Relaxed structures from a DFT study of CH on S's site in free-standing monolayer 2H-MoS2

They can include metastable forms and reference structures, such as a clean host or a free molecule. Learned potentials proposed many of the starting structures, and made any amorphous part.

A slab (CHMo81S161, net moment 1 μB), relaxed in r2SCAN+rVV10:
244
Lattice="28.5506 0 0 -14.2753 24.7256 0 0 0 19" pbc="T T F"
S 0.001 1.831 7.585
S 3.2 1.818 7.703
S 25.351 1.818 7.704
S -1.588 4.61 7.703
S 1.589 4.609 7.704
S 4.768 4.584 7.748
S 23.783 4.584 7.748
S 0 7.36 7.743
S 14.275 21.052 7.748
S -12.663 23.793 7.703
S -9.488 23.793 7.742
S 9.487 23.792 7.742
S 12.665 23.793 7.704
S 6.361 1.827 7.758
S 9.526 1.83 7.784
S 12.692 1.831 7.795
S 15.859 1.831 7.795
S 19.025 1.83 7.783
S 22.19 1.827 7.758
S 7.938 4.58 7.777
S 11.107 4.579 7.792
S 14.275 4.58 7.797
S 17.444 4.58 7.793
S 20.612 4.58 7.777
S -3.177 7.343 7.758
S 3.177 7.343 7.758
S 6.349 7.332 7.777
S 9.52 7.328 7.791
S 12.69 7.327 7.798
S 15.86 7.327 7.799
S 19.031 7.328 7.791
S 22.202 7.332 7.777
S -4.761 10.082 7.784
S -1.588 10.093 7.775
S 1.589 10.093 7.775
S 4.762 10.082 7.784
S 7.933 10.076 7.793
S 11.104 10.074 7.799
S 14.276 10.074 7.801
S 17.447 10.074 7.799
S 20.618 10.077 7.793
S -6.346 12.823 7.796
S -3.174 12.829 7.792
S 0 12.832 7.789
S 3.174 12.829 7.791
S 6.346 12.823 7.795
S 9.518 12.82 7.798
S 12.689 12.819 7.799
S 15.862 12.819 7.799
S 19.033 12.82 7.798
S -7.929 15.566 7.796
S -4.757 15.569 7.797
S -1.586 15.572 7.797
S 1.586 15.572 7.797
S 4.757 15.569 7.796
S 7.929 15.566 7.795
S 11.102 15.564 7.793
S 14.276 15.564 7.792
S 17.449 15.564 7.793
S -9.511 18.308 7.784
S -6.338 18.31 7.792
S -3.169 18.313 7.797
S 0 18.315 7.799
S 3.169 18.313 7.797
S 6.338 18.31 7.791
S 9.511 18.308 7.784
S 12.686 18.308 7.777
S 15.865 18.308 7.777
S -11.091 21.05 7.758
S -7.915 21.051 7.774
S -4.748 21.057 7.789
S -1.583 21.06 7.797
S 1.583 21.06 7.797
S 4.748 21.057 7.789
S 7.915 21.05 7.774
S 11.091 21.05 7.758
S -6.326 23.802 7.774
S -3.164 23.807 7.791
S 0 23.808 7.796
S 3.164 23.807 7.791
S 6.326 23.802 7.774
Mo 0.003 0.048 9.199
Mo -1.545 2.724 9.199
Mo 1.545 2.722 9.199
Mo 9.52 -0.002 9.339
Mo 19.031 -0.002 9.339
Mo 4.748 2.742 9.286
Mo 7.929 2.745 9.328
Mo 11.103 2.747 9.347
Mo 17.448 2.747 9.347
Mo 20.622 2.745 9.328
Mo 23.803 2.741 9.286
Mo -3.162 5.488 9.286
Mo 0.001 5.503 9.265
Mo 3.162 5.488 9.286
Mo 6.34 5.492 9.321
Mo 9.515 5.493 9.343
Mo 19.036 5.493 9.343
Mo 22.211 5.492 9.321
Mo -4.755 8.241 9.329
Mo -1.585 8.248 9.313
Mo 1.585 8.248 9.313
Mo 4.755 8.241 9.328
Mo 7.929 8.241 9.343
Mo 20.622 8.241 9.343
Mo -6.344 10.989 9.347
Mo -3.172 10.993 9.34
Mo 0 10.995 9.336
Mo 3.173 10.993 9.34
Mo 6.344 10.989 9.347
Mo -1.586 13.739 9.35
Mo 1.587 13.739 9.349
Mo -9.517 16.484 9.347
Mo 9.517 16.484 9.347
Mo 12.689 16.486 9.343
Mo 15.862 16.486 9.343
Mo -11.102 19.234 9.328
Mo -7.928 19.229 9.34
Mo -4.756 19.23 9.349
Mo 4.756 19.229 9.349
Mo 7.928 19.229 9.339
Mo 11.102 19.234 9.328
Mo 14.276 19.237 9.321
Mo -12.69 21.99 9.286
Mo -9.51 21.977 9.313
Mo -6.34 21.976 9.335
Mo -3.17 21.977 9.349
Mo 3.17 21.977 9.349
Mo 6.34 21.975 9.335
Mo 9.511 21.976 9.312
Mo 12.69 21.99 9.286
Mo -11.096 24.722 9.265
Mo -7.926 24.721 9.312
Mo 7.926 24.721 9.312
Mo 11.095 24.72 9.265
Mo 12.69 0 9.351
Mo 15.861 0 9.351
Mo 14.275 2.747 9.352
Mo 12.689 5.494 9.352
Mo 15.862 5.494 9.352
Mo 11.102 8.241 9.352
Mo 14.275 8.242 9.356
Mo 17.449 8.241 9.353
Mo 9.517 10.989 9.353
Mo 12.689 10.989 9.356
Mo 15.862 10.989 9.356
Mo 19.034 10.989 9.353
Mo -7.931 13.736 9.353
Mo -4.759 13.737 9.352
Mo 4.759 13.737 9.351
Mo 7.931 13.736 9.352
Mo 11.103 13.737 9.353
Mo 14.275 13.738 9.353
Mo 17.448 13.737 9.353
Mo -6.344 16.483 9.352
Mo -3.172 16.484 9.354
Mo 0 16.485 9.355
Mo 3.172 16.484 9.354
Mo 6.344 16.483 9.351
Mo -1.585 19.231 9.355
Mo 1.585 19.231 9.354
Mo 0 21.978 9.353
C 0.002 1.831 10.325
S 3.104 1.832 10.801
S 25.447 1.831 10.8
S -1.552 4.52 10.8
S 1.552 4.519 10.801
S 4.734 4.564 10.85
S 23.817 4.564 10.85
S 14.275 21.092 10.85
S -12.723 23.869 10.801
S 12.724 23.869 10.8
S 6.32 1.83 10.863
S 9.507 1.831 10.893
S 12.686 1.832 10.906
S 15.864 1.832 10.906
S 19.043 1.831 10.893
S 22.231 1.829 10.862
S 7.917 4.574 10.885
S 11.097 4.578 10.903
S 14.275 4.579 10.908
S 17.454 4.577 10.903
S 20.634 4.574 10.885
S -3.158 7.306 10.863
S 0 7.311 10.851
S 3.159 7.306 10.863
S 6.334 7.316 10.886
S 9.51 7.322 10.902
S 12.687 7.325 10.909
S 15.864 7.325 10.909
S 19.04 7.322 10.902
S 22.217 7.316 10.886
S -4.753 10.065 10.894
S -1.584 10.067 10.885
S 1.584 10.067 10.885
S 4.753 10.065 10.894
S 7.927 10.069 10.903
S 11.101 10.072 10.909
S 14.275 10.073 10.912
S 17.45 10.072 10.91
S 20.624 10.069 10.904
S -6.344 12.818 10.907
S -3.171 12.818 10.903
S 0 12.818 10.901
S 3.172 12.818 10.903
S 6.344 12.818 10.906
S 9.517 12.821 10.909
S 12.689 12.823 10.91
S 15.861 12.823 10.91
S 19.034 12.821 10.909
S -7.932 15.57 10.907
S -4.759 15.568 10.909
S -1.586 15.567 10.909
S 1.587 15.567 10.909
S 4.759 15.568 10.908
S 7.933 15.57 10.906
S 11.105 15.574 10.903
S 14.275 15.576 10.902
S 17.446 15.574 10.904
S -9.521 18.324 10.894
S -6.347 18.318 10.903
S -3.173 18.316 10.909
S 0 18.315 10.911
S 3.173 18.316 10.909
S 6.347 18.317 10.903
S 9.521 18.324 10.894
S 12.692 18.33 10.886
S 15.859 18.33 10.886
S -11.113 21.085 10.863
S -7.935 21.068 10.885
S -4.761 21.064 10.901
S -1.587 21.063 10.909
S 1.587 21.063 10.909
S 4.761 21.064 10.901
S 7.935 21.068 10.885
S 11.114 21.085 10.863
S -9.531 23.818 10.85
S -6.352 23.811 10.885
S -3.175 23.811 10.903
S 0 23.811 10.908
S 3.175 23.811 10.902
S 6.351 23.811 10.885
S 9.53 23.817 10.85
H -0.004 1.833 11.415

A slab (CHMo36S71, charge -1), relaxed in rev-vdW-DF2:
109
Lattice="19.0201 0 0 -9.5101 16.4719 0 0 0 19" pbc="T T F"
S 0.002 1.829 7.561
S 3.189 1.82 7.669
S 6.345 1.828 7.721
S 9.51 1.829 7.733
S 12.676 1.828 7.719
S 15.833 1.821 7.668
S -1.585 4.596 7.668
S 1.585 4.596 7.669
S 4.757 4.576 7.713
S 7.925 4.574 7.734
S 11.094 4.574 7.733
S 14.263 4.577 7.712
S -3.171 7.326 7.719
S 0 7.339 7.705
S 3.171 7.325 7.72
S 6.339 7.322 7.734
S 9.51 7.321 7.738
S 12.68 7.322 7.733
S -4.754 10.067 7.734
S -1.585 10.072 7.729
S 1.585 10.072 7.729
S 4.754 10.066 7.733
S 7.924 10.066 7.733
S 11.096 10.067 7.734
S -6.336 12.809 7.721
S -3.166 12.809 7.73
S 0 12.811 7.732
S 3.165 12.809 7.729
S 6.336 12.808 7.72
S 9.51 12.81 7.713
S -7.907 15.547 7.671
S -4.74 15.548 7.707
S 4.74 15.548 7.705
S 7.908 15.546 7.669
S -1.581 15.554 7.73
S 1.58 15.554 7.729
Mo 0 0.049 9.191
Mo 3.17 0.001 9.25
Mo 15.851 0.001 9.247
Mo -1.542 2.721 9.189
Mo 1.543 2.721 9.19
Mo -0.001 5.49 9.248
Mo 6.338 -0.002 9.288
Mo 9.51 -0.002 9.3
Mo 4.74 2.74 9.269
Mo 7.921 2.742 9.298
Mo 11.1 2.742 9.297
Mo 14.281 2.74 9.267
Mo -3.158 5.48 9.267
Mo 3.157 5.479 9.269
Mo 6.334 5.487 9.294
Mo 9.51 5.489 9.303
Mo 12.686 5.487 9.293
Mo -4.75 8.233 9.297
Mo -1.583 8.235 9.287
Mo 1.582 8.235 9.287
Mo 4.75 8.233 9.298
Mo 7.923 8.237 9.303
Mo 11.096 8.237 9.303
Mo -6.34 10.987 9.298
Mo -3.169 10.982 9.3
Mo 0 10.981 9.299
Mo 3.169 10.982 9.299
Mo 6.34 10.987 9.298
Mo 9.51 10.989 9.295
Mo -7.928 13.743 9.269
Mo -4.755 13.729 9.289
Mo -1.585 13.726 9.3
Mo 1.585 13.726 9.299
Mo 4.755 13.729 9.287
Mo 7.928 13.743 9.268
Mo 3.172 16.47 9.287
C 0.001 1.831 10.34
S 3.098 1.833 10.806
S 15.923 1.833 10.804
S -1.551 4.513 10.805
S 1.55 4.512 10.805
S 4.731 4.562 10.844
S 14.289 4.562 10.843
S 0 7.299 10.842
S 9.509 12.839 10.845
S -7.963 15.619 10.805
S -4.774 15.568 10.844
S 4.775 15.568 10.842
S 7.963 15.619 10.805
S 6.316 1.83 10.854
S 9.511 1.83 10.866
S 12.706 1.83 10.851
S 7.917 4.572 10.866
S 11.103 4.572 10.865
S -3.158 7.299 10.852
S 3.157 7.299 10.852
S 6.333 7.316 10.866
S 9.51 7.321 10.87
S 12.687 7.316 10.865
S -4.754 10.066 10.866
S -1.584 10.059 10.863
S 1.584 10.059 10.863
S 4.754 10.066 10.866
S 7.926 10.075 10.866
S 11.094 10.075 10.866
S -6.352 12.833 10.853
S -3.175 12.815 10.864
S 0 12.811 10.867
S 3.176 12.816 10.863
S 6.352 12.833 10.852
S -1.591 15.559 10.864
S 1.592 15.559 10.863
H 0.003 1.832 11.439

A slab (CHMo81S161, charge -1), relaxed in r2SCAN+rVV10:
244
Lattice="28.5506 0 0 -14.2753 24.7256 0 0 0 19" pbc="T T F"
S 0.002 1.831 7.575
S 3.192 1.82 7.69
S 22.2 1.828 7.749
S 25.361 1.821 7.689
S -1.586 4.6 7.689
S 1.586 4.601 7.69
S 4.761 4.58 7.74
S 23.789 4.58 7.739
S -3.173 7.333 7.749
S 0 7.348 7.733
S 11.097 21.058 7.75
S 14.276 21.06 7.74
S -12.67 23.799 7.692
S -9.498 23.799 7.735
S 9.499 23.799 7.733
S 12.671 23.799 7.69
S 6.351 1.828 7.751
S 9.52 1.829 7.779
S 12.69 1.83 7.79
S 15.861 1.83 7.79
S 19.031 1.83 7.778
S 7.932 4.577 7.772
S 11.104 4.578 7.788
S 14.275 4.578 7.793
S 17.447 4.578 7.788
S 20.618 4.578 7.771
S 3.173 7.333 7.75
S 6.344 7.328 7.771
S 9.517 7.326 7.788
S 12.689 7.326 7.794
S 15.862 7.326 7.794
S 19.034 7.326 7.786
S 22.206 7.328 7.771
S -4.758 10.077 7.778
S -1.587 10.085 7.768
S 1.587 10.085 7.768
S 4.758 10.077 7.779
S 7.93 10.074 7.788
S 11.103 10.074 7.794
S 14.275 10.073 7.796
S 17.448 10.074 7.794
S 20.62 10.074 7.788
S -6.344 12.822 7.79
S -3.172 12.826 7.786
S 0 12.828 7.783
S 3.172 12.826 7.786
S 6.344 12.822 7.79
S 9.516 12.821 7.793
S 12.689 12.821 7.794
S 15.862 12.821 7.794
S 19.034 12.821 7.793
S -7.929 15.568 7.79
S -4.757 15.569 7.791
S -1.586 15.571 7.791
S 1.586 15.571 7.791
S 4.757 15.569 7.791
S 7.929 15.568 7.79
S 11.102 15.568 7.788
S 14.275 15.568 7.786
S 17.449 15.568 7.788
S -9.514 18.314 7.779
S -6.34 18.313 7.786
S -3.17 18.314 7.791
S 0 18.315 7.793
S 3.17 18.314 7.791
S 6.34 18.313 7.786
S 9.514 18.314 7.778
S 12.687 18.314 7.771
S 15.863 18.315 7.772
S -11.097 21.059 7.752
S -7.922 21.056 7.769
S -4.752 21.059 7.784
S -1.584 21.061 7.791
S 1.584 21.061 7.791
S 4.752 21.059 7.783
S 7.921 21.056 7.768
S -6.335 23.805 7.769
S -3.168 23.807 7.786
S 0 23.808 7.791
S 3.168 23.807 7.786
S 6.334 23.805 7.768
Mo 0 0.051 9.196
Mo -1.542 2.722 9.195
Mo 1.542 2.721 9.196
Mo 3.171 0.001 9.26
Mo 6.341 -0.002 9.308
Mo 9.515 -0.002 9.334
Mo 12.689 -0.001 9.345
Mo 15.862 -0.001 9.345
Mo 19.036 -0.001 9.333
Mo 22.21 -0.002 9.306
Mo 25.38 0.001 9.258
Mo 4.74 2.741 9.282
Mo 7.922 2.743 9.323
Mo 11.099 2.745 9.341
Mo 14.275 2.746 9.347
Mo 17.451 2.745 9.341
Mo 20.629 2.743 9.322
Mo 23.811 2.742 9.28
Mo -3.158 5.482 9.28
Mo -0.001 5.493 9.259
Mo 3.158 5.481 9.282
Mo 6.334 5.489 9.316
Mo 9.511 5.491 9.338
Mo 12.687 5.493 9.347
Mo 15.863 5.493 9.347
Mo 19.04 5.491 9.337
Mo 22.216 5.489 9.315
Mo -4.751 8.236 9.322
Mo -1.583 8.24 9.306
Mo 1.582 8.24 9.306
Mo 4.75 8.236 9.323
Mo 7.924 8.239 9.339
Mo 11.1 8.24 9.347
Mo 17.451 8.24 9.347
Mo 20.626 8.238 9.337
Mo -6.341 10.987 9.341
Mo -3.17 10.988 9.333
Mo 0 10.99 9.329
Mo 3.17 10.989 9.334
Mo 6.341 10.987 9.341
Mo 9.514 10.988 9.347
Mo 19.037 10.988 9.347
Mo -7.929 13.737 9.347
Mo -4.757 13.737 9.345
Mo -1.586 13.737 9.343
Mo 1.586 13.737 9.343
Mo 4.757 13.737 9.345
Mo 7.929 13.737 9.347
Mo 11.102 13.739 9.347
Mo 14.275 13.74 9.347
Mo 17.448 13.739 9.347
Mo -9.517 16.488 9.341
Mo -6.344 16.485 9.345
Mo -3.172 16.484 9.347
Mo 0 16.484 9.348
Mo 3.172 16.484 9.347
Mo 6.344 16.485 9.345
Mo 9.517 16.488 9.341
Mo 12.69 16.491 9.337
Mo 15.862 16.491 9.338
Mo -11.104 19.241 9.323
Mo -7.93 19.234 9.334
Mo -4.758 19.231 9.343
Mo -1.586 19.231 9.348
Mo 1.586 19.231 9.348
Mo 4.758 19.231 9.343
Mo 7.93 19.233 9.333
Mo 11.104 19.241 9.323
Mo 14.275 19.243 9.316
Mo -12.693 21.997 9.282
Mo -9.517 21.983 9.308
Mo -6.344 21.978 9.33
Mo -3.172 21.978 9.343
Mo 0 21.978 9.347
Mo 3.172 21.978 9.343
Mo 6.344 21.978 9.329
Mo 9.517 21.982 9.306
Mo 12.693 21.997 9.281
Mo 14.275 8.241 9.351
Mo 12.688 10.99 9.351
Mo 15.862 10.99 9.351
C 0.001 1.832 10.335
S 3.095 1.834 10.804
S 25.456 1.834 10.802
S -1.55 4.512 10.803
S 1.548 4.511 10.803
S 4.727 4.561 10.848
S 23.823 4.561 10.846
S 0 7.298 10.846
S 14.275 21.099 10.848
S -9.542 23.824 10.848
S 9.542 23.824 10.846
S -12.73 23.876 10.803
S 12.729 23.876 10.803
S 6.311 1.83 10.86
S 9.502 1.83 10.888
S 12.685 1.831 10.9
S 15.866 1.831 10.9
S 19.05 1.83 10.888
S 22.241 1.83 10.858
S 7.911 4.572 10.881
S 11.094 4.576 10.897
S 14.275 4.577 10.903
S 17.457 4.576 10.897
S 20.64 4.571 10.88
S -3.154 7.297 10.859
S 3.154 7.297 10.859
S 6.328 7.312 10.881
S 9.507 7.32 10.897
S 12.686 7.324 10.904
S 15.865 7.324 10.904
S 19.044 7.32 10.896
S 22.222 7.312 10.88
S -4.749 10.06 10.888
S -1.582 10.058 10.879
S 1.582 10.058 10.879
S 4.749 10.061 10.888
S 7.923 10.067 10.897
S 11.099 10.072 10.904
S 14.275 10.073 10.906
S 17.452 10.072 10.904
S 20.627 10.067 10.897
S -6.342 12.817 10.9
S -3.17 12.814 10.896
S 0 12.813 10.894
S 3.17 12.814 10.896
S 6.342 12.817 10.9
S 9.515 12.822 10.903
S 12.689 12.825 10.904
S 15.862 12.825 10.904
S 19.036 12.822 10.903
S -7.932 15.572 10.9
S -4.759 15.568 10.902
S -1.586 15.566 10.902
S 1.586 15.566 10.902
S 4.759 15.568 10.902
S 7.932 15.572 10.9
S 11.105 15.578 10.897
S 14.275 15.58 10.896
S 17.446 15.578 10.897
S -9.523 18.329 10.888
S -6.349 18.32 10.896
S -3.174 18.316 10.902
S 0 18.315 10.904
S 3.174 18.316 10.902
S 6.349 18.32 10.896
S 9.524 18.329 10.888
S 12.693 18.336 10.881
S 15.858 18.336 10.881
S -11.119 21.093 10.86
S -7.942 21.073 10.88
S -4.765 21.066 10.895
S -1.588 21.064 10.902
S 1.588 21.064 10.902
S 4.765 21.066 10.894
S 7.942 21.074 10.879
S 11.119 21.093 10.859
S -6.359 23.814 10.879
S -3.179 23.811 10.896
S 0 23.81 10.902
S 3.179 23.811 10.896
S 6.36 23.814 10.879
H 0.003 1.833 11.425
